Relaxed surfaces of In2Ni4RhRuO12 (R3)

Miller indices refer to the conventional cell with roughly a = 5.1 Å, c = 27.6 Å. A slab's termination, or an adsorbate's site, needn't be the most stable one. Unless it was free, the lattice is the bulk crystal's, which may come from another functional.

A (11-20) slab (8 In, 16 Ni, 48 O, 4 Rh and 4 Ru atoms, net moment 13.6 μB), relaxed in RPBE with the first 32 atoms held:
80
Lattice="9.0305 0 0 3.0102 9.3858 0 0 0 24.3359" pbc="T T F"
Ni 7.525 0.192 10.82
In 4.515 1.994 10.82
Ni 1.505 2.723 10.82
Ru 7.525 4.568 10.82
Ni 4.515 4.92 10.82
In 10.536 6.721 10.82
Ni 7.525 7.456 10.82
Rh 4.515 9.293 10.82
O 9.116 1.196 11.458
O 6.147 5.89 11.464
O 2.767 1.196 11.731
O 8.772 5.89 11.692
O 6.178 1.196 11.879
O 3.142 5.89 11.912
O 10.56 8.349 12.424
O 4.486 3.633 12.48
O 1.452 3.633 12.623
O 7.608 3.633 12.572
O 4.62 8.349 12.647
O 7.397 8.349 12.604
Ni 3.01 0.192 13.427
In 9.031 1.994 13.427
Ni 6.02 2.723 13.427
Ru 3.01 4.568 13.427
Ni 9.031 4.92 13.427
In 6.02 6.721 13.427
Ni 3.01 7.456 13.427
Rh 9.031 9.293 13.427
O 4.601 1.196 14.065
O 10.662 5.89 14.071
O 7.282 1.196 14.338
O 4.256 5.89 14.299
O 10.338 8.54 7.255
O 1.317 3.677 7.515
O 4.281 3.655 7.479
O 7.739 3.655 7.474
O 4.65 8.398 7.473
O 7.274 8.367 7.465
Ni 5.987 3.551 7.986
Ni 2.906 8.26 8.035
In 8.921 1.968 8.23
In 5.932 6.738 8.237
Ni 2.961 0.119 8.258
Ru 2.908 4.497 8.316
Ni 9.022 4.791 8.271
Rh 8.915 9.246 8.298
O 4.429 1.093 8.864
O 10.499 5.807 8.855
O 4.167 5.823 9.074
O 7.195 1.133 9.175
O 1.639 1.179 9.207
O 7.667 5.835 9.202
O 5.969 8.224 9.932
O 8.942 3.546 9.964
O 3.05 3.666 10.044
O 5.91 3.707 9.98
O 2.843 8.394 9.982
O 9.075 8.388 10.065
O 1.665 1.141 14.483
O 7.639 5.852 14.502
O 9.034 3.616 15.119
O 6.126 8.297 15.088
O 3.059 3.675 15.174
O 5.883 3.579 15.281
O 2.885 8.315 15.314
O 9.213 8.352 15.281
Ni 1.531 2.653 15.943
Ni 7.675 7.406 15.899
Ru 7.498 4.671 16.029
Ni 4.482 4.805 16.031
Rh 4.556 9.346 16.027
Ni 7.605 0.236 16.051
In 10.738 6.504 16.126
In 4.749 1.676 16.163
O 9.171 1.11 16.713
O 2.766 1.412 16.843
O 6.043 5.513 16.838
O 8.731 6.042 16.839
O 6.45 1.119 17.145
O 3.303 5.67 17.116

A (11-20) slab (8 In, 16 Ni, 48 O, 4 Rh and 4 Ru atoms, net moment 11.9 μB), relaxed in RPBE with the first 40 atoms held:
80
Lattice="9.0305 0 0 3.0102 9.3858 0 0 0 24.3359" pbc="T T F"
O 6.45 1.119 5.941
O 3.303 5.67 5.97
O 2.766 1.412 6.243
O 6.043 5.513 6.247
O 8.731 6.042 6.247
O 9.171 1.11 6.373
In 4.749 1.676 6.923
Ni 7.605 0.236 7.035
In 10.738 6.504 6.96
Ni 1.531 2.653 7.143
Ru 7.498 4.671 7.057
Ni 4.482 4.805 7.054
Rh 4.556 9.346 7.059
Ni 7.675 7.406 7.187
O 5.883 3.579 7.805
O 2.885 8.315 7.772
O 9.213 8.352 7.805
O 3.059 3.675 7.911
O 9.034 3.616 7.967
O 6.126 8.297 7.998
O 1.665 1.141 8.603
O 7.639 5.852 8.584
O 7.282 1.196 8.748
O 4.256 5.89 8.787
O 4.601 1.196 9.021
O 10.662 5.89 9.015
Ni 3.01 0.192 9.659
In 9.031 1.994 9.659
Ni 6.02 2.723 9.659
Ru 3.01 4.568 9.659
Ni 9.031 4.92 9.659
In 6.02 6.721 9.659
Ni 3.01 7.456 9.659
Rh 9.031 9.293 9.659
O 4.62 8.349 10.439
O 1.452 3.633 10.463
O 7.608 3.633 10.514
O 7.397 8.349 10.481
O 4.486 3.633 10.606
O 10.56 8.349 10.662
O 6.181 1.206 11.224
O 3.158 5.859 11.234
O 2.809 1.202 11.437
O 8.795 5.896 11.44
O 9.178 1.22 11.625
O 6.17 5.864 11.614
Ni 7.522 0.175 12.224
Ni 1.498 2.651 12.219
Ni 4.511 4.883 12.238
Ru 7.534 4.553 12.268
Ni 7.485 7.375 12.257
Rh 4.527 9.269 12.267
In 4.599 1.93 12.435
In 10.58 6.696 12.374
O 3.024 3.606 13.044
O 8.998 8.334 13.017
O 8.943 3.517 13.107
O 5.879 3.728 13.14
O 2.831 8.384 13.095
O 5.958 8.169 13.164
O 1.629 1.101 13.914
O 7.153 1.065 13.878
O 4.114 5.785 13.916
O 7.673 5.79 13.892
O 10.496 5.784 14.339
O 4.413 1.055 14.357
Ru 2.873 4.446 14.746
In 8.881 1.916 14.819
Rh 8.896 9.165 14.801
Ni 2.94 0.028 14.867
Ni 9.013 4.733 14.853
In 5.897 6.632 14.866
Ni 2.894 8.237 15.052
Ni 5.971 3.766 15.174
O 1.298 3.586 15.563
O 7.732 3.589 15.621
O 4.634 8.296 15.62
O 7.257 8.277 15.64
O 4.257 3.807 15.697
O 10.326 8.483 15.834

A (11-20) slab with O added as an adsorbate (8 In, 16 Ni, 49 O, 4 Rh and 4 Ru atoms, net moment 14.2 μB), relaxed in RPBE with the first 40 atoms held:
81
Lattice="9.0305 0 0 3.0102 9.3858 0 0 0 24.3359" pbc="T T F"
O 10.338 8.54 6.005
O 4.281 3.655 6.229
O 7.739 3.655 6.224
O 4.65 8.398 6.223
O 7.274 8.367 6.215
O 1.317 3.677 6.265
Ni 5.987 3.551 6.736
Ni 2.906 8.26 6.785
Ni 2.961 0.119 7.008
In 8.921 1.968 6.98
Ni 9.022 4.791 7.021
In 5.932 6.738 6.987
Rh 8.915 9.246 7.048
Ru 2.908 4.497 7.066
O 4.429 1.093 7.614
O 10.499 5.807 7.605
O 4.167 5.823 7.824
O 7.195 1.133 7.925
O 1.639 1.179 7.957
O 7.667 5.835 7.952
O 8.942 3.546 8.714
O 5.91 3.707 8.73
O 5.969 8.224 8.682
O 2.843 8.394 8.732
O 3.05 3.666 8.794
O 9.075 8.388 8.815
Ni 7.525 0.192 9.57
In 4.515 1.994 9.57
Ni 1.505 2.723 9.57
Ru 7.525 4.568 9.57
Ni 4.515 4.92 9.57
In 10.536 6.721 9.57
Ni 7.525 7.456 9.57
Rh 4.515 9.293 9.57
O 9.116 1.196 10.208
O 6.147 5.89 10.214
O 8.772 5.89 10.442
O 2.767 1.196 10.481
O 6.178 1.196 10.629
O 3.142 5.89 10.662
O 10.564 8.358 11.151
O 4.464 3.624 11.262
O 7.551 3.671 11.347
O 1.431 3.647 11.388
O 4.621 8.355 11.405
O 7.422 8.351 11.375
Ni 3.053 0.192 12.175
In 9 2.081 12.152
Ru 2.997 4.594 12.202
Ni 9.015 4.953 12.228
In 6.017 6.728 12.165
Ni 2.997 7.498 12.208
Rh 9.047 9.311 12.188
Ni 5.956 2.754 12.255
O 10.671 5.936 12.812
O 4.632 1.217 12.861
O 7.267 1.26 13.036
O 4.258 5.894 13.035
O 1.681 1.171 13.168
O 7.61 5.826 13.257
O 9.057 3.703 13.834
O 6.116 8.353 13.788
O 3.032 3.725 13.982
O 2.871 8.376 14.032
O 9.188 8.355 14.033
O 5.83 3.686 14.143
Ni 7.588 7.378 14.626
Rh 1.536 0.01 14.725
Ni 1.489 2.695 14.687
Ni 7.586 0.287 14.754
Ni 4.456 4.945 14.803
In 4.713 1.757 14.947
In 10.655 6.571 14.868
Ru 7.46 4.615 15.043
O 9.18 1.199 15.374
O 6.087 5.82 15.436
O 2.723 1.461 15.575
O 8.68 6.139 15.621
O 3.289 5.849 15.846
O 6.408 1.094 15.877
O 7.745 3.51 16.266

A (11-20) slab (8 In, 16 Ni, 48 O, 4 Rh and 4 Ru atoms, net moment 12.5 μB), relaxed in RPBE with the first 40 atoms held:
80
Lattice="9.0305 0 0 3.0102 9.3858 0 0 0 24.3359" pbc="T T F"
O 10.338 8.54 6.005
O 4.281 3.655 6.229
O 7.739 3.655 6.224
O 4.65 8.398 6.223
O 7.274 8.367 6.215
O 1.317 3.677 6.265
Ni 5.987 3.551 6.736
Ni 2.906 8.26 6.785
Ni 2.961 0.119 7.008
In 8.921 1.968 6.98
Ni 9.022 4.791 7.021
In 5.932 6.738 6.987
Rh 8.915 9.246 7.048
Ru 2.908 4.497 7.066
O 4.429 1.093 7.614
O 10.499 5.807 7.605
O 4.167 5.823 7.824
O 7.195 1.133 7.925
O 1.639 1.179 7.957
O 7.667 5.835 7.952
O 8.942 3.546 8.714
O 5.91 3.707 8.73
O 5.969 8.224 8.682
O 2.843 8.394 8.732
O 3.05 3.666 8.794
O 9.075 8.388 8.815
Ni 7.525 0.192 9.57
In 4.515 1.994 9.57
Ni 1.505 2.723 9.57
Ru 7.525 4.568 9.57
Ni 4.515 4.92 9.57
In 10.536 6.721 9.57
Ni 7.525 7.456 9.57
Rh 4.515 9.293 9.57
O 9.116 1.196 10.208
O 6.147 5.89 10.214
O 8.772 5.89 10.442
O 2.767 1.196 10.481
O 6.178 1.196 10.629
O 3.142 5.89 10.662
O 10.559 8.352 11.15
O 4.467 3.613 11.258
O 1.436 3.626 11.387
O 7.559 3.668 11.357
O 7.423 8.332 11.38
O 4.59 8.382 11.426
In 8.994 2.066 12.149
In 5.937 6.773 12.144
Ni 3.05 0.21 12.197
Ru 2.996 4.576 12.195
Ni 9.02 4.94 12.202
Ni 2.97 7.495 12.227
Rh 9.052 9.298 12.185
Ni 5.956 2.727 12.254
O 10.66 5.92 12.821
O 4.639 1.198 12.873
O 7.285 1.225 13.045
O 4.267 5.842 13.072
O 1.646 1.18 13.223
O 7.58 5.884 13.248
O 6.117 8.338 13.834
O 3.02 3.694 13.949
O 9.006 3.66 13.881
O 9.233 8.358 14.039
O 5.854 3.577 14.092
O 2.881 8.334 14.073
Ni 7.664 7.437 14.624
Ni 1.496 2.675 14.692
Ni 7.599 0.258 14.79
Ru 7.456 4.71 14.786
Ni 4.447 4.8 14.821
Rh 4.541 9.383 14.766
In 10.709 6.511 14.889
In 4.732 1.67 14.977
O 9.157 1.148 15.449
O 2.736 1.439 15.601
O 6 5.52 15.62
O 8.693 6.069 15.584
O 6.451 1.113 15.914
O 3.265 5.682 15.889

A (11-20) slab with O2H added as an adsorbate (1 H, 8 In, 16 Ni, 50 O, 4 Rh and 4 Ru atoms, net moment 9.7 μB), relaxed in RPBE with the first 40 atoms held:
83
Lattice="9.0305 0 0 3.0102 9.3858 0 0 0 24.3359" pbc="T T F"
O 10.338 8.54 6.005
O 4.281 3.655 6.229
O 7.739 3.655 6.224
O 4.65 8.398 6.223
O 7.274 8.367 6.215
O 1.317 3.677 6.265
Ni 5.987 3.551 6.736
Ni 2.906 8.26 6.785
Ni 2.961 0.119 7.008
In 8.921 1.968 6.98
Ni 9.022 4.791 7.021
In 5.932 6.738 6.987
Rh 8.915 9.246 7.048
Ru 2.908 4.497 7.066
O 4.429 1.093 7.614
O 10.499 5.807 7.605
O 4.167 5.823 7.824
O 7.195 1.133 7.925
O 1.639 1.179 7.957
O 7.667 5.835 7.952
O 8.942 3.546 8.714
O 5.91 3.707 8.73
O 5.969 8.224 8.682
O 2.843 8.394 8.732
O 3.05 3.666 8.794
O 9.075 8.388 8.815
Ni 7.525 0.192 9.57
In 4.515 1.994 9.57
Ni 1.505 2.723 9.57
Ru 7.525 4.568 9.57
Ni 4.515 4.92 9.57
In 10.536 6.721 9.57
Ni 7.525 7.456 9.57
Rh 4.515 9.293 9.57
O 9.116 1.196 10.208
O 6.147 5.89 10.214
O 8.772 5.89 10.442
O 2.767 1.196 10.481
O 6.178 1.196 10.629
O 3.142 5.89 10.662
O 10.534 8.354 11.147
O 4.491 3.619 11.274
O 7.612 3.625 11.346
O 1.452 3.643 11.368
O 4.607 8.376 11.424
O 7.379 8.363 11.388
Ni 9.084 4.856 12.113
Ni 3.025 0.237 12.208
In 8.988 1.967 12.176
Ru 3.02 4.574 12.207
In 6.027 6.798 12.188
Ni 2.985 7.475 12.161
Rh 8.996 9.312 12.205
Ni 5.961 2.743 12.32
O 10.664 5.915 12.835
O 4.599 1.214 12.912
O 4.287 5.92 13.038
O 7.217 1.217 13.116
O 7.757 5.819 13.061
O 1.673 1.165 13.209
O 9.091 3.667 13.749
O 3.083 3.682 13.892
O 2.78 8.397 13.918
O 6.043 3.735 14.035
O 6.104 8.406 14.096
O 9.004 8.391 14.178
Ni 1.561 2.678 14.588
Ru 7.565 4.726 14.62
Ni 4.578 4.899 14.717
Ni 7.504 0.3 14.811
Rh 1.293 0.014 14.864
In 10.603 6.72 14.861
Ni 7.449 7.338 14.916
In 4.488 0.878 15.063
O 9.005 1.363 15.244
O 6.232 5.929 15.378
O 8.732 6.032 15.607
O 2.566 1.381 15.699
O 6.318 1.224 15.873
O 3.167 5.647 15.867
O 11.215 8.492 16.415
H 3.566 6.289 16.483
O 3.565 8.493 16.466

A (11-20) slab with O2H added as an adsorbate (1 H, 8 In, 16 Ni, 50 O, 4 Rh and 4 Ru atoms, net moment 11.9 μB), relaxed in RPBE with the first 40 atoms held:
83
Lattice="9.0305 0 0 3.0102 9.3858 0 0 0 24.3359" pbc="T T F"
O 10.338 8.54 6.005
O 4.281 3.655 6.229
O 7.739 3.655 6.224
O 4.65 8.398 6.223
O 7.274 8.367 6.215
O 1.317 3.677 6.265
Ni 5.987 3.551 6.736
Ni 2.906 8.26 6.785
Ni 2.961 0.119 7.008
In 8.921 1.968 6.98
Ni 9.022 4.791 7.021
In 5.932 6.738 6.987
Rh 8.915 9.246 7.048
Ru 2.908 4.497 7.066
O 4.429 1.093 7.614
O 10.499 5.807 7.605
O 4.167 5.823 7.824
O 7.195 1.133 7.925
O 1.639 1.179 7.957
O 7.667 5.835 7.952
O 8.942 3.546 8.714
O 5.91 3.707 8.73
O 5.969 8.224 8.682
O 2.843 8.394 8.732
O 3.05 3.666 8.794
O 9.075 8.388 8.815
Ni 7.525 0.192 9.57
In 4.515 1.994 9.57
Ni 1.505 2.723 9.57
Ru 7.525 4.568 9.57
Ni 4.515 4.92 9.57
In 10.536 6.721 9.57
Ni 7.525 7.456 9.57
Rh 4.515 9.293 9.57
O 9.116 1.196 10.208
O 6.147 5.89 10.214
O 8.772 5.89 10.442
O 2.767 1.196 10.481
O 6.178 1.196 10.629
O 3.142 5.89 10.662
O 10.542 8.346 11.154
O 4.489 3.616 11.256
O 7.574 3.657 11.343
O 1.462 3.634 11.39
O 7.401 8.33 11.362
O 4.578 8.4 11.449
Ni 3 0.219 12.205
In 8.988 2.037 12.151
Ru 3.022 4.567 12.205
Ni 9.029 4.947 12.196
In 5.949 6.777 12.151
Ni 2.948 7.479 12.247
Rh 9.01 9.3 12.162
Ni 5.978 2.73 12.264
O 4.592 1.196 12.838
O 10.689 5.895 12.857
O 7.265 1.205 13.051
O 4.293 5.834 13.076
O 7.542 5.863 13.24
O 1.631 1.247 13.28
O 9.07 3.65 13.804
O 6.063 8.403 13.842
O 9.142 8.342 13.913
O 3.114 3.697 13.967
O 5.931 3.54 14.137
O 2.825 8.262 14.082
Ni 7.634 7.431 14.583
Rh 1.418 0.016 14.796
Ni 7.442 0.09 14.788
Ni 1.49 2.742 14.76
Ru 7.613 4.655 14.839
Ni 4.606 4.819 14.827
In 4.626 1.698 14.94
In 10.819 6.337 14.974
O 8.758 6.14 15.515
O 8.9 0.905 15.594
O 2.623 1.445 15.631
O 6.15 5.53 15.624
O 6.251 0.918 15.897
O 3.487 5.745 15.915
H 8.369 2.402 16.22
O 9.889 3.576 16.344
O 8.438 3.407 16.388

A (11-20) slab with O2H added as an adsorbate (1 H, 8 In, 16 Ni, 50 O, 4 Rh and 4 Ru atoms, net moment 11.6 μB), relaxed in RPBE with the first 40 atoms held:
83
Lattice="9.0305 0 0 3.0102 9.3858 0 0 0 24.3359" pbc="T T F"
O 10.338 8.54 6.005
O 4.281 3.655 6.229
O 7.739 3.655 6.224
O 4.65 8.398 6.223
O 7.274 8.367 6.215
O 1.317 3.677 6.265
Ni 5.987 3.551 6.736
Ni 2.906 8.26 6.785
Ni 2.961 0.119 7.008
In 8.921 1.968 6.98
Ni 9.022 4.791 7.021
In 5.932 6.738 6.987
Rh 8.915 9.246 7.048
Ru 2.908 4.497 7.066
O 4.429 1.093 7.614
O 10.499 5.807 7.605
O 4.167 5.823 7.824
O 7.195 1.133 7.925
O 1.639 1.179 7.957
O 7.667 5.835 7.952
O 8.942 3.546 8.714
O 5.91 3.707 8.73
O 5.969 8.224 8.682
O 2.843 8.394 8.732
O 3.05 3.666 8.794
O 9.075 8.388 8.815
Ni 7.525 0.192 9.57
In 4.515 1.994 9.57
Ni 1.505 2.723 9.57
Ru 7.525 4.568 9.57
Ni 4.515 4.92 9.57
In 10.536 6.721 9.57
Ni 7.525 7.456 9.57
Rh 4.515 9.293 9.57
O 9.116 1.196 10.208
O 6.147 5.89 10.214
O 8.772 5.89 10.442
O 2.767 1.196 10.481
O 6.178 1.196 10.629
O 3.142 5.89 10.662
O 10.55 8.357 11.162
O 4.474 3.603 11.278
O 1.447 3.647 11.376
O 7.573 3.667 11.359
O 4.587 8.373 11.414
O 7.407 8.359 11.391
In 8.981 2.042 12.137
In 5.985 6.778 12.147
Ni 3.032 0.231 12.2
Ru 2.996 4.584 12.189
Ni 9.044 4.927 12.174
Ni 2.969 7.497 12.229
Rh 9.028 9.32 12.217
Ni 5.943 2.721 12.316
O 10.652 5.943 12.823
O 4.635 1.2 12.954
O 4.272 5.877 13.034
O 7.274 1.229 13.065
O 1.59 1.169 13.198
O 7.663 5.906 13.233
O 9.044 3.629 13.839
O 6.092 8.342 13.816
O 3.018 3.765 13.94
O 5.952 3.679 14.03
O 2.855 8.3 14.098
O 9.093 8.491 14.195
Ni 1.56 2.647 14.633
Ru 7.511 4.648 14.695
Ni 7.654 0.29 14.819
Ni 4.514 4.845 14.753
Rh 4.597 9.336 14.811
In 10.707 6.511 14.912
Ni 7.462 7.33 14.851
In 4.732 0.919 15.161
O 9.228 1.142 15.461
O 2.755 1.433 15.543
O 6.068 5.68 15.463
O 8.727 5.941 15.611
O 6.588 1.251 15.93
O 3.373 5.769 15.851
H 5.158 7.256 16.382
O 6.818 8.286 16.427
O 5.331 8.233 16.485

A (11-20) slab with O2H added as an adsorbate (1 H, 8 In, 16 Ni, 50 O, 4 Rh and 4 Ru atoms, net moment 13.5 μB), relaxed in RPBE with the first 40 atoms held:
83
Lattice="9.0305 0 0 3.0102 9.3858 0 0 0 24.3359" pbc="T T F"
O 10.338 8.54 6.005
O 4.281 3.655 6.229
O 7.739 3.655 6.224
O 4.65 8.398 6.223
O 7.274 8.367 6.215
O 1.317 3.677 6.265
Ni 5.987 3.551 6.736
Ni 2.906 8.26 6.785
Ni 2.961 0.119 7.008
In 8.921 1.968 6.98
Ni 9.022 4.791 7.021
In 5.932 6.738 6.987
Rh 8.915 9.246 7.048
Ru 2.908 4.497 7.066
O 4.429 1.093 7.614
O 10.499 5.807 7.605
O 4.167 5.823 7.824
O 7.195 1.133 7.925
O 1.639 1.179 7.957
O 7.667 5.835 7.952
O 8.942 3.546 8.714
O 5.91 3.707 8.73
O 5.969 8.224 8.682
O 2.843 8.394 8.732
O 3.05 3.666 8.794
O 9.075 8.388 8.815
Ni 7.525 0.192 9.57
In 4.515 1.994 9.57
Ni 1.505 2.723 9.57
Ru 7.525 4.568 9.57
Ni 4.515 4.92 9.57
In 10.536 6.721 9.57
Ni 7.525 7.456 9.57
Rh 4.515 9.293 9.57
O 9.116 1.196 10.208
O 6.147 5.89 10.214
O 8.772 5.89 10.442
O 2.767 1.196 10.481
O 6.178 1.196 10.629
O 3.142 5.89 10.662
O 4.467 3.616 11.239
O 10.567 8.35 11.156
O 1.434 3.646 11.368
O 7.564 3.67 11.36
O 7.406 8.338 11.386
O 4.601 8.378 11.425
In 9.001 2.061 12.148
Ni 3.037 0.213 12.185
Ni 5.958 2.72 12.233
Ru 2.981 4.578 12.177
Ni 9.002 4.95 12.206
In 5.944 6.753 12.153
Ni 2.983 7.504 12.243
Rh 9.056 9.292 12.19
O 10.65 5.919 12.816
O 4.636 1.192 12.86
O 7.291 1.212 13.047
O 4.262 5.843 13.082
O 1.622 1.176 13.169
O 7.573 5.903 13.292
O 6.136 8.39 13.786
O 3.008 3.662 13.888
O 8.993 3.673 13.88
O 5.855 3.558 14.053
O 2.917 8.337 14.106
O 9.251 8.348 14.078
Ni 1.505 2.622 14.659
Ni 7.63 7.5 14.716
Ni 7.668 0.282 14.801
Ni 4.4 4.707 14.814
Ru 7.454 4.687 14.8
Rh 4.628 9.351 14.837
In 10.681 6.532 14.884
In 4.804 1.661 14.966
O 9.231 1.192 15.458
O 2.802 1.456 15.565
O 8.646 6.048 15.62
O 5.946 5.27 15.78
O 6.531 1.16 15.909
O 3.169 5.535 15.864
O 4.782 8.157 16.317
H 5.981 6.676 16.467
O 6.131 7.698 16.517

A (11-20) slab (8 In, 16 Ni, 48 O, 4 Rh and 4 Ru atoms, net moment 12.5 μB), relaxed in RPBE with the first 40 atoms held:
80
Lattice="9.0305 0 0 3.0102 9.3858 0 0 0 24.3359" pbc="T T F"
O 10.338 8.54 6.005
O 4.281 3.655 6.229
O 7.739 3.655 6.224
O 4.65 8.398 6.223
O 7.274 8.367 6.215
O 1.317 3.677 6.265
Ni 5.987 3.551 6.736
Ni 2.906 8.26 6.785
Ni 2.961 0.119 7.008
In 8.921 1.968 6.98
Ni 9.022 4.791 7.021
In 5.932 6.738 6.987
Rh 8.915 9.246 7.048
Ru 2.908 4.497 7.066
O 4.429 1.093 7.614
O 10.499 5.807 7.605
O 4.167 5.823 7.824
O 7.195 1.133 7.925
O 1.639 1.179 7.957
O 7.667 5.835 7.952
O 8.942 3.546 8.714
O 5.91 3.707 8.73
O 5.969 8.224 8.682
O 2.843 8.394 8.732
O 3.05 3.666 8.794
O 9.075 8.388 8.815
Ni 7.525 0.192 9.57
In 4.515 1.994 9.57
Ni 1.505 2.723 9.57
Ru 7.525 4.568 9.57
Ni 4.515 4.92 9.57
In 10.536 6.721 9.57
Ni 7.525 7.456 9.57
Rh 4.515 9.293 9.57
O 9.116 1.196 10.208
O 6.147 5.89 10.214
O 8.772 5.89 10.442
O 2.767 1.196 10.481
O 6.178 1.196 10.629
O 3.142 5.89 10.662
O 10.524 8.349 11.16
O 4.501 3.617 11.268
O 1.465 3.618 11.393
O 7.587 3.653 11.356
O 4.564 8.383 11.433
O 7.396 8.352 11.373
In 5.973 6.81 12.149
Ni 3.002 0.238 12.211
In 8.969 2.02 12.157
Ru 3.033 4.572 12.199
Ni 9.076 4.906 12.164
Ni 2.937 7.472 12.219
Rh 8.99 9.326 12.192
Ni 5.971 2.742 12.308
O 10.676 5.904 12.84
O 4.601 1.245 12.888
O 4.297 5.872 13.048
O 7.25 1.211 13.081
O 7.661 5.848 13.173
O 1.589 1.159 13.285
O 9.091 3.602 13.856
O 3.124 3.733 13.942
O 6.079 8.364 13.911
O 6.011 3.674 14.065
O 2.752 8.253 14.07
O 8.953 8.505 14.116
Ni 1.654 2.671 14.652
Ru 7.566 4.657 14.682
Ni 7.521 7.298 14.741
Ni 4.604 4.878 14.776
Rh 4.401 9.324 14.811
Ni 7.484 0.159 14.853
In 10.799 6.398 14.947
In 4.612 0.982 15.031
O 6.205 5.794 15.432
O 8.99 0.926 15.579
O 8.795 5.996 15.57
O 2.658 1.304 15.661
O 3.438 5.715 15.902
O 6.399 1.075 15.987
